Relaxed structures: amorphous Zr61Hf20Y19 oxynitride with 23% N

A learned potential made each cell by melting and quenching, and DFT then relaxed it at 0 K.

A cell of the glass, with its volume free (Hf8N15O50Y7Zr23), relaxed in r2SCAN+rVV10:
103
Lattice="11.0606 0 0 0 11.0606 0 0 0 11.0606" pbc="T T T"
Hf 0.137 5.717 0.092
O 8.494 10.016 0.132
O 0.317 7.817 0.168
O 0.289 10.991 0.292
N 4.339 4.692 0.61
Y 4.988 9.207 0.63
N 6.439 2.27 0.747
O 3.866 7.309 0.706
N 1.137 2.445 0.794
Zr 8.061 3.592 0.791
Zr 2.283 0.445 0.982
O 6.472 10.785 1.288
Zr 10.432 1.392 1.435
Zr 2.495 3.876 1.447
O 6.475 7.707 1.582
Hf 5.154 6.112 1.75
O 9.322 8.294 1.72
O 7.02 5.17 1.845
O 1.877 9.428 1.926
O 1.385 5.81 1.989
O 9.815 5.811 1.989
O 4.088 10.726 1.961
Hf 8.13 10.015 2.271
O 3.706 2.437 2.356
O 9.335 3.015 2.37
Y 0.483 7.889 2.394
Zr 5.525 1.203 2.528
Hf 8.095 6.817 2.598
N 9.507 0.282 2.914
O 1.75 0.634 3.015
Zr 10.685 4.435 3.31
O 6.668 2.736 3.526
N 1.588 3.852 3.506
O 4.313 5.753 3.511
Zr 3.016 9.842 3.554
O 6.951 0.183 3.665
O 7.781 8.612 3.678
Zr 8.397 1.656 4.003
O 2.147 7.834 4.081
O 4.171 0.687 4.249
Zr 2.565 2.135 4.226
Zr 2.375 5.772 4.294
O 10.982 6.021 4.54
N 7.606 6.083 4.539
Y 5.899 4.407 4.598
O 9.721 3.377 4.821
N 4.75 8.921 4.773
O 3.777 3.614 5.124
Zr 6.608 8.137 5.242
O 2.562 10.21 5.512
O 1.157 1.805 5.765
O 8.74 1.139 5.906
Zr 9.246 6.057 5.881
Hf 4.876 10.793 5.933
O 5.884 1.466 6.109
O 9.071 7.968 6.068
O 2.561 6.246 6.233
Zr 2.975 8.336 6.512
Zr 10.357 2.504 6.588
O 6.779 9.744 6.601
O 6.076 4.205 6.754
O 5.897 7.127 6.946
Hf 1.545 0.153 7.036
O 10.609 4.631 7.019
O 3.536 0.971 7.149
Y 4.218 3.077 7.179
O 10.629 0.441 7.321
Y 9.092 9.778 7.267
O 1.302 9.139 7.362
Zr 7.292 1.67 7.492
O 8.599 3.13 7.554
O 8.258 5.757 7.655
N 4.203 9.569 7.677
O 2.221 3.542 7.959
Y 1.304 5.548 8.008
Zr 6.36 5.535 8.252
Zr 6.02 8.703 8.404
N 8.313 0.345 8.709
O 2.609 7.244 8.824
O 10.781 2.66 8.867
Zr 9.371 4.514 8.93
O 4.581 4.602 8.941
O 8.017 8.399 8.917
N 1.648 0.562 9.048
N 5.755 1.681 8.976
Zr 4.005 0.301 9.146
O 10.415 9.561 9.204
N 10.489 6.265 9.317
Zr 10.279 0.644 9.498
O 5.477 7.059 9.547
Hf 1.676 2.665 9.681
Y 1.492 9.04 9.659
O 7.329 4.407 9.888
O 5.738 10.146 9.864
Hf 3.649 6.053 10.155
N 1.85 4.831 10.382
Zr 9.383 8.398 10.443
Zr 7.246 0.616 10.542
Zr 5.143 3.091 10.456
N 3.481 1.898 10.58
O 3.184 10.083 10.634
O 9.802 4.275 10.941
N 9.053 1.674 11.017

A cell of the glass, with its volume free (Hf7N15O48Y7Zr23), relaxed in r2SCAN+rVV10:
100
Lattice="11.0034 0 0 0 11.0034 0 0 0 11.0034" pbc="T T T"
Hf 2.874 5.201 0.004
Zr 10.119 5.2 0.104
Y 10.086 10.425 0.076
O 8.049 9.57 0.266
O 3.505 0.955 0.645
O 6.165 0.91 0.685
Zr 5.768 4.368 0.746
O 0.638 0.943 0.751
Zr 7.535 7.642 0.846
O 1.274 3.804 0.918
Zr 1.465 8.008 0.926
O 9.037 1.123 1.173
O 3.058 9.263 1.216
O 5.465 8.199 1.355
Zr 4.942 10.325 1.428
O 9.174 4.12 1.553
O 0.107 6.549 1.615
O 2.795 6.505 1.695
O 6.799 5.842 1.798
N 4.126 4.352 1.903
O 0.221 9.283 2.035
Y 10.549 2.46 2.223
Zr 7.446 1.238 2.279
O 6.505 3.087 2.367
Y 1.915 10.893 2.35
O 8.29 8.374 2.671
O 6.615 10.503 2.833
O 4.038 0.241 2.937
Y 1.501 5.058 2.98
Y 4.703 6.618 2.975
Zr 8.012 4.54 3.231
Hf 10.226 7.822 3.28
O 1.311 1.761 3.377
O 8.689 2.242 3.633
Zr 4.795 3.508 3.721
O 9.061 6.208 3.796
O 10.776 4.046 3.962
N 6.03 4.993 4.233
O 3.279 4.89 4.348
N 0.82 6.75 4.304
O 5.074 8.863 4.306
Zr 7.233 9.151 4.292
N 2.05 10.215 4.575
O 5.172 1.673 4.875
Hf 4.053 10.748 4.872
N 10.17 8.805 5.085
O 8.35 4.298 5.237
Hf 1.366 1.283 5.328
Zr 10.304 5.568 5.466
Zr 1.217 8.498 5.478
O 7.674 10.591 5.499
Hf 9.31 2.432 5.644
O 6.776 7.504 5.587
O 3.18 7.468 5.659
N 10.591 0.9 6.058
O 2.026 3.244 6.123
Zr 6.994 5.542 6.115
Zr 2.743 5.488 6.244
Zr 4.963 8.051 6.416
N 2.981 0.743 6.562
O 10.391 3.828 6.649
Zr 6.1 1.251 6.748
N 5.015 10.134 6.69
O 4.866 5.809 6.801
O 8.843 6.302 6.765
Y 9.405 10.089 6.87
N 7.893 2.085 6.985
N 0.862 6.167 7.067
O 1.659 9.119 7.521
Hf 2.98 2.463 7.742
N 5.016 2.747 7.753
O 7.628 8.957 7.904
Zr 3.356 10.254 7.991
O 2.954 4.676 8.152
O 6.927 5.458 8.216
Zr 0.365 4.271 8.343
O 4.186 8.248 8.34
O 10.056 8.156 8.312
Zr 5.063 4.618 8.646
Zr 8.288 7.086 8.635
Zr 0.886 7.574 8.706
O 6.386 0.74 8.825
O 1.266 2.548 8.968
O 8.966 0.069 9.241
O 3.186 0.873 9.187
Y 8.287 2.282 9.157
N 9.779 3.936 9.528
Hf 7.12 9.979 9.525
O 0.856 5.657 9.926
O 6.624 7.887 9.909
Zr 4.978 1.601 10.136
O 6.442 3.227 10.146
O 2.59 7.275 10.229
N 3.74 3.351 10.299
Zr 4.548 7.905 10.34
O 5.048 10.021 10.257
O 0.575 8.911 10.359
N 4.841 5.817 10.474
N 8.866 6.697 10.618
Zr 2.053 2.108 10.821

A cell of the glass, with its volume free (Hf7N14O49Y8Zr22), relaxed in r2SCAN+rVV10:
100
Lattice="10.9481 0 0 0 10.9481 0 0 0 10.9481" pbc="T T T"
Zr 1.902 6.66 0.144
O 2.769 0.394 0.221
Y 6.827 1.482 0.3
N 3.941 6.233 0.315
O 6.301 7.765 0.426
O 0.048 1.749 0.627
N 2.927 3.384 0.687
N 6.343 5.083 0.702
Y 7.661 9.446 0.723
N 8.554 2.783 0.949
O 1.746 8.549 1.141
O 9.867 9.23 1.061
N 0.939 5.555 1.453
O 5.352 0.065 1.555
O 5.702 2.835 1.567
Zr 3.428 9.876 1.699
O 8.607 5.922 1.9
Zr 5.362 6.63 1.916
O 8.143 0.383 2.243
Zr 7.476 4.082 2.171
Zr 9.9 1.716 2.309
Hf 0.249 9 2.497
O 4.388 8.337 2.586
Y 2.288 4.033 2.738
Zr 10.397 5.546 2.771
O 7.325 8.578 2.844
O 3.167 0.676 2.912
Zr 4.984 1.576 3.017
O 9.548 3.528 3.239
O 3.834 5.718 3.23
O 0.868 2.244 3.474
O 6.456 5.723 3.528
O 2.079 9.471 3.497
O 10.727 10.767 3.46
N 10.55 7.509 3.669
O 3.931 3.114 3.934
O 6.627 3.051 3.879
Zr 7.537 10.334 3.889
Zr 8.092 7.106 4.216
Zr 1.666 0.497 4.324
O 0.947 5.063 4.293
Y 3.11 7.553 4.288
N 5.894 0.441 4.574
Zr 5.072 4.58 4.692
N 9.25 5.57 5.039
O 8.635 0.689 5.085
O 8.642 9.028 5.137
Y 10.654 3.41 5.301
O 4.355 8.802 5.546
Zr 7.083 2.117 5.63
Hf 10.945 6.641 5.568
O 3.087 0.821 5.848
O 0.321 1.337 5.976
O 4.265 6.051 5.956
N 7.11 7.023 6.002
Zr 10.013 10.318 5.98
O 1.942 7.15 6.209
O 1.161 9.953 6.156
Zr 4.788 10.62 6.229
O 8.72 3.053 6.262
N 5.956 3.739 6.396
O 3.042 3.636 6.746
Y 7.835 4.988 6.774
Hf 5.395 7.545 6.886
O 0.46 5.066 7.009
N 10.418 7.808 7.217
O 6.422 9.48 7.22
O 5.93 1.174 7.295
Zr 1.641 0.902 7.547
Zr 2.719 5.416 7.477
Hf 8.225 8.143 7.684
Zr 1.737 8.637 7.742
N 9.122 10.208 7.767
Zr 4.626 2.93 7.871
O 3.539 10.119 7.937
O 8.706 6.143 8.329
O 3.477 7.427 8.279
Zr 7.555 0.316 8.501
Zr 10.742 6.037 8.681
N 6.328 7.08 8.655
N 3.058 1.704 8.801
O 1.099 10.328 8.761
O 4.321 4.665 8.852
O 0.357 2.092 8.951
O 8.014 2.269 8.963
O 1.711 5.43 9.298
O 0.76 7.752 9.541
Zr 4.167 0.103 9.682
O 8.552 8.329 9.783
O 5.305 2.345 9.855
Hf 4.808 7.54 9.926
Y 10.304 9.7 9.88
O 6.216 10.619 9.896
O 9.822 4.653 9.967
Hf 9.63 2.662 10.077
O 8.677 0.241 10.352
Y 7.844 6.23 10.435
Zr 1.877 2.092 10.551
O 3.971 9.212 10.635
Hf 4.649 4.104 10.874

A cell of the glass, with its volume free (Hf8N15O50Y7Zr23), relaxed in r2SCAN+rVV10:
103
Lattice="11.0918 0 0 0 11.0918 0 0 0 11.0918" pbc="T T T"
O 7.453 0.475 0.322
O 5.487 3.268 0.286
Zr 1.017 8.806 0.282
Zr 0.662 3.016 0.372
O 1.687 4.882 0.755
O 8.07 8.911 0.803
O 10.664 7.419 0.877
Zr 3.251 0.594 1.118
O 10.425 1.655 1.139
O 7.772 4.181 1.088
O 10.362 4.424 1.105
O 2.547 7.776 1.129
O 10.703 10.065 1.289
O 4.049 5.458 1.395
N 4.957 9.635 1.535
Hf 6.942 10.369 1.849
Zr 5.862 4.516 1.949
O 6.245 6.548 2.104
Zr 4.373 7.509 2.059
O 1.977 2.378 2.196
Zr 9.474 8.432 2.201
Zr 9.196 4.567 2.747
Zr 10.381 0.647 2.832
Y 2.408 4.677 2.895
N 8.466 0.241 3.043
N 2.788 10.86 3.023
O 8.977 6.635 3.055
O 5.929 0.588 3.213
O 4.4 3.774 3.409
O 7.683 8.961 3.376
O 3.078 6.604 3.57
N 9.581 2.644 3.658
N 7.116 4.216 3.696
O 4.988 8.28 3.848
O 10.345 9.579 3.778
Zr 4.524 10.361 3.91
Zr 7.588 1.916 3.983
Zr 2.283 1.6 4.066
Y 7.099 7.045 4.292
O 10.702 5.052 4.363
O 0.472 0.836 4.608
N 1.798 3.368 5.004
Zr 8.538 10.076 5.044
Hf 5.46 4.117 5.111
O 3.818 0.917 5.22
Hf 3.671 7.45 5.295
Zr 10.681 3.193 5.353
O 5.332 6.177 5.434
O 6.16 2.295 5.492
Zr 0.648 9.856 5.457
O 8.213 0.896 5.719
N 1.532 7.92 5.662
Zr 10.988 6.518 5.945
O 7.146 8.939 5.969
N 4.297 9.385 5.954
O 8.928 6.583 6.207
N 10.008 9.497 6.374
O 3.998 4.109 6.574
N 9.136 3.482 6.791
O 0.621 4.941 6.903
Zr 3.732 0.033 7.001
Zr 2.131 3.544 7.017
O 6.677 4.424 6.994
Zr 7.429 2.402 7.137
O 0.491 2.242 7.192
N 1.745 10.356 7.167
O 3.505 7.015 7.349
Hf 5.793 9.002 7.43
O 5.835 11.086 7.606
Hf 2.003 8.283 7.822
Zr 8.161 5.729 7.875
O 0.139 7.399 7.863
Y 4.985 5.502 7.992
O 6.465 7.174 7.991
O 3.111 1.804 8.114
Zr 9.708 8.844 8.352
Zr 10.171 2.923 8.562
O 3.698 9.433 8.602
O 5.973 2.49 8.836
O 8.434 10.259 9.035
N 8.334 1.905 9.13
Y 1.579 0.414 9.189
N 8.895 7.157 9.265
O 9.038 4.503 9.428
O 3.548 4.575 9.436
Hf 6.668 0.368 9.498
O 0.512 4.028 9.648
O 6.61 5.261 9.646
O 6.133 9.377 9.597
O 0.041 9.684 9.622
O 1.688 7.354 9.844
O 11.039 1.534 9.865
Zr 4.225 2.522 9.869
Hf 7.343 3.539 10.311
Y 10.596 5.907 10.342
Y 6.995 7.464 10.435
N 4.741 0.554 10.501
Hf 4.302 9.462 10.571
Y 9.581 0.135 10.71
O 4.671 7.374 10.732
O 2.449 2.021 10.817
Zr 2.968 5.997 10.799
N 2.374 10.344 11.052

A cell of the glass, with its volume free (Hf8N15O50Y7Zr23), relaxed in r2SCAN+rVV10:
103
Lattice="11.0153 0 0 0 11.0153 0 0 0 11.0153" pbc="T T T"
O 6.416 0.925 0.143
Y 2.405 6.25 0.106
Zr 7.835 2.753 0.163
O 2.785 8.418 0.493
O 7.207 6.297 0.658
O 9.646 6.948 0.652
O 5.841 3.462 0.786
N 5.721 8.924 0.782
O 8.69 9.59 0.845
O 9.097 4.275 0.917
N 2.994 0.165 0.997
Zr 1.272 3.415 1.127
O 4.559 6.026 1.143
N 0.303 10.009 1.426
O 8.827 1.41 1.488
N 1.053 5.335 1.643
Zr 3.893 9.49 1.838
Y 7.109 10.794 1.934
Zr 9.967 8.499 2.038
Hf 6.08 7.341 2.079
O 3.09 3.14 2.331
O 0.311 2.13 2.439
Zr 4.697 4.329 2.365
Zr 8.516 5.535 2.363
Zr 1.445 0.406 2.625
O 7.92 7.818 2.794
O 5.195 10.827 2.879
O 6.487 5.499 3.143
O 10.088 6.46 3.326
O 4.64 8.005 3.355
Zr 9.595 2.038 3.529
O 8.728 3.833 3.475
Hf 1.056 5.672 3.633
O 2.611 9.804 3.572
O 8.147 0.636 3.904
O 3.243 5.391 3.879
O 3 1.157 3.981
O 5.219 3.402 4.057
O 10.111 8.914 4.051
O 1.609 7.51 4.191
N 0.205 0.25 4.379
O 1.186 3.835 4.437
Zr 3.129 2.98 4.669
Hf 4.355 10.723 4.672
Zr 3.566 7.217 4.984
Zr 0.959 9.327 4.968
Hf 9.485 7.343 5.227
Zr 6.311 4.943 5.287
O 6.257 10.132 5.347
O 9.888 2.429 5.608
O 10.902 5.742 5.627
Zr 8.003 10.968 5.803
N 7.778 6.403 5.875
O 3.948 9.087 5.902
O 4.472 1.12 6.125
N 4.988 6.327 6.187
Hf 0.368 0.899 6.311
O 1.811 2.327 6.293
Zr 0.263 3.817 6.32
O 4.187 3.793 6.282
O 8.342 8.972 6.382
N 10.915 8.179 6.61
O 1.651 10.428 6.565
Y 6.209 8.286 6.678
N 7.151 3.866 6.839
O 2.371 6.705 6.77
O 9.741 10.991 7.059
Zr 5.517 2.532 7.306
N 7.281 1.177 7.359
Zr 3.678 5.295 7.614
Zr 0.511 6.489 7.681
Y 3.569 10.758 7.744
O 1.694 4.427 7.823
O 10.013 4.824 7.847
O 10.84 2.323 7.916
Zr 7.96 5.72 7.889
Zr 8.738 2.672 8.049
Zr 9.762 9.178 8.04
O 5.539 9.713 8.358
O 4.916 3.925 8.71
O 5.052 1.255 8.906
N 9.361 7.143 8.914
N 6.609 6.982 8.977
O 2.824 9.303 9.128
Hf 6.83 0.225 9.182
O 2.466 0.958 9.238
Hf 1.442 2.719 9.231
O 8.08 9.625 9.28
O 3.869 6.304 9.414
N 8.028 4.184 9.537
O 10.866 9.993 9.586
O 0.764 6.312 9.691
N 8.609 1.433 9.753
Y 4.644 8.332 9.83
Y 5.728 5.204 10.28
Hf 9.988 5.34 10.305
O 0.057 3.692 10.364
Zr 8.004 7.848 10.359
N 2.709 3.551 10.64
Zr 1.758 10.278 10.555
O 0.587 1.291 10.841
Y 4.198 1.826 10.915
Zr 9.916 0.223 11.008

A cell of the glass, with its volume free (Hf7N15O50Y7Zr24), relaxed in r2SCAN+rVV10:
103
Lattice="11.1092 0 0 0 11.1092 0 0 0 11.1092" pbc="T T T"
O 6.299 2.59 0.192
O 10.198 6.824 0.235
O 10.835 4.243 0.572
Hf 2.769 8.655 0.596
Zr 10.929 0.118 0.655
O 2.35 4.601 0.89
O 9.412 1.514 0.983
Zr 0.883 5.987 1.162
O 7.128 7.759 1.199
Zr 3.393 0.704 1.316
Zr 4.289 4.106 1.327
O 1.341 1.393 1.451
Y 9.149 8.379 1.564
Hf 6.143 9.583 1.611
O 5.757 5.497 1.69
N 4.36 8.216 1.938
O 1.18 7.786 2.094
O 2.372 10.177 2.32
O 7.944 10.066 2.414
O 4.145 2.419 2.52
Y 10.435 3.376 2.595
N 4.933 10.946 2.613
O 10.618 10.573 2.677
O 3.672 5.072 3.129
N 0.493 5.333 3.124
Zr 5.132 6.683 3.249
O 8.583 4.541 3.334
O 9.531 7.355 3.383
O 7.143 1.441 3.638
Zr 8.848 0.126 3.734
Zr 3.823 9.368 3.706
O 6.015 8.568 3.91
Hf 5.049 1.355 3.997
Zr 0.475 7.278 4.026
Hf 1.261 10.869 4.007
O 9.479 2.092 4.068
O 0.937 2.7 4.085
Zr 2.049 4.433 4.204
O 3.65 7.35 4.461
Zr 7.745 3.181 4.589
N 3.169 0.437 4.689
O 6.367 5.668 4.699
Zr 8.543 6.251 4.777
N 1.52 9.044 4.898
O 10.774 0.091 5.272
O 5.826 3.079 5.284
O 1.638 6.173 5.429
O 8.312 10.19 5.38
O 5.769 0.33 5.731
O 3.363 3.952 5.681
N 10.246 7.116 5.783
O 4.328 9.274 5.838
Zr 6.493 9.272 5.835
Y 10.723 2.157 5.856
O 9.082 4.514 5.882
O 7.5 7.514 6.2
Hf 5.16 4.842 6.27
Zr 2.812 7.834 6.321
O 8.381 2.186 6.509
O 0.718 3.899 6.533
Y 10.211 9.339 6.54
Zr 3.826 0.064 6.697
Zr 0.08 5.819 7.002
O 4.122 6.467 7.119
Zr 2.478 3.217 7.404
O 6.866 5.089 7.425
Zr 6.858 0.883 7.545
N 2.166 1.236 7.553
Zr 8.343 3.817 7.844
N 6.463 9.911 7.843
O 4.385 3.854 7.936
O 1.382 7.111 7.894
O 3.241 9.678 8.039
Zr 7.859 6.97 8.196
O 0.489 9.817 8.165
O 4.901 1.047 8.289
N 9.208 8.435 8.394
N 9.645 5.543 8.469
O 6.861 2.675 8.704
N 8.387 0.539 8.943
O 1.812 4.218 9.03
Zr 1.81 10.911 9.134
Y 3.188 6.066 9.264
O 6.688 7.95 9.503
Zr 4.97 9.589 9.504
Hf 8.012 9.771 9.531
Y 11.095 8.212 9.647
Zr 5.066 2.964 9.692
O 9.108 3.228 9.758
O 0.488 1.096 10.06
O 7.523 5.688 10.167
N 4.255 7.831 10.331
Zr 9.369 5.133 10.447
N 4.744 4.891 10.453
Zr 7.975 1.706 10.606
O 1.74 7.069 10.692
Y 1.374 2.966 10.784
N 3.446 10.526 10.773
O 1.022 9.693 10.899
N 6.467 10.382 10.861
O 3.537 2.343 10.985
Hf 5.886 6.626 11.022
O 9.561 9.738 10.97
